Relaxed point defects in Ti5Ge4 (P41212)

Each is one defect in a periodic cell, named by the atoms that it adds and removes. Nearby atoms may have rearranged, and its site needn't be the most stable one. Unless it was free, the lattice is the bulk crystal's, which may come from another functional.

One interstitial O atom (Ge32OTi40), relaxed in r2SCAN with the lattice free:
73
Lattice="-6.823 -6.823 0.0204 0.0222 -6.8079 -12.4337 13.6975 -13.623 -24.8878" pbc="T T T"
Ti 10.272 -22.797 -35.803
Ti 6.912 -26.199 -35.708
Ge 8.228 -24.093 -35.084
Ge 11.264 -18.384 -32.11
Ge 7.126 -22.496 -31.951
Ti 9.249 -20.471 -31.462
Ti 4.651 -22.708 -31.077
Ti 10.374 -18.071 -29.577
Ti 7.011 -21.552 -29.381
Ge 8.196 -19.323 -29.116
Ge 12.418 -16.785 -28.804
Ti 3.481 -21.522 -28.341
Ti 5.753 -19.318 -27.992
Ti 7.957 -17.045 -27.642
Ge 12.581 -14.938 -26.888
Ge 9.341 -15.688 -25.89
Ge 6.654 -18.451 -25.724
Ti 4.477 -20.37 -25.158
Ti 2.315 -18.221 -24.855
Ti 6.894 -15.971 -24.562
Ge 8.903 -13.889 -24.041
Ge 4.833 -17.971 -23.867
Ti 0.059 -19.382 -23.269
Ti 3.431 -15.992 -23.262
Ge 5.509 -14.582 -22.788
Ge 1.385 -17.291 -22.582
Ti 10.258 -12.538 -22.124
Ti 8.017 -14.782 -21.781
Ti 5.791 -17.014 -21.434
Ge 3.698 -14.962 -20.899
Ge 7.819 -12.261 -20.764
Ti 5.804 -13.647 -20.276
Ti 2.402 -17.007 -20.18
Ge 4.384 -11.59 -19.683
Ge 0.301 -15.66 -19.509
Ti 2.384 -13.651 -18.988
Ti -2.189 -15.895 -18.674
Ti 6.782 -11.234 -18.392
Ge 4.864 -13.411 -17.825
Ge 2.1 -16.098 -17.66
Ti 0.022 -14.723 -17.062
Ti 3.495 -11.305 -17.136
Ge 1.408 -12.708 -16.57
Ge 5.516 -9.992 -16.4
Ti -3.34 -14.878 -15.861
Ti -1.102 -12.5 -15.548
Ti 1.276 -10.262 -15.235
Ge 3.213 -12.296 -14.716
Ge 5.928 -8.188 -14.546
Ti 1.121 -13.624 -14.034
Ti 4.526 -10.274 -13.98
Ge -0.195 -11.568 -13.294
Ge 2.571 -8.917 -13.225
Ti -2.327 -13.64 -12.789
Ti -4.533 -11.401 -12.452
Ti 0.054 -9.176 -12.088
Ge 2.079 -7.053 -11.599
Ge -2.033 -11.191 -11.44
Ge -1.349 -7.768 -10.352
Ti 3.404 -5.74 -9.682
Ti 1.173 -7.967 -9.335
Ti -1.071 -10.207 -8.992
Ge -3.141 -8.157 -8.514
Ge 0.972 -5.458 -8.328
Ti -4.44 -10.203 -7.834
Ti -1.05 -6.831 -7.827
Ti 0.016 -4.467 -5.873
Ge -4.708 -9.365 -5.438
Ge -2.056 -6.599 -5.368
O -5.31 -8.33 -3.104
Ge -3.655 -5.537 -2.313
Ti -5.71 -6.953 -1.715
Ti -2.368 -3.493 -1.54
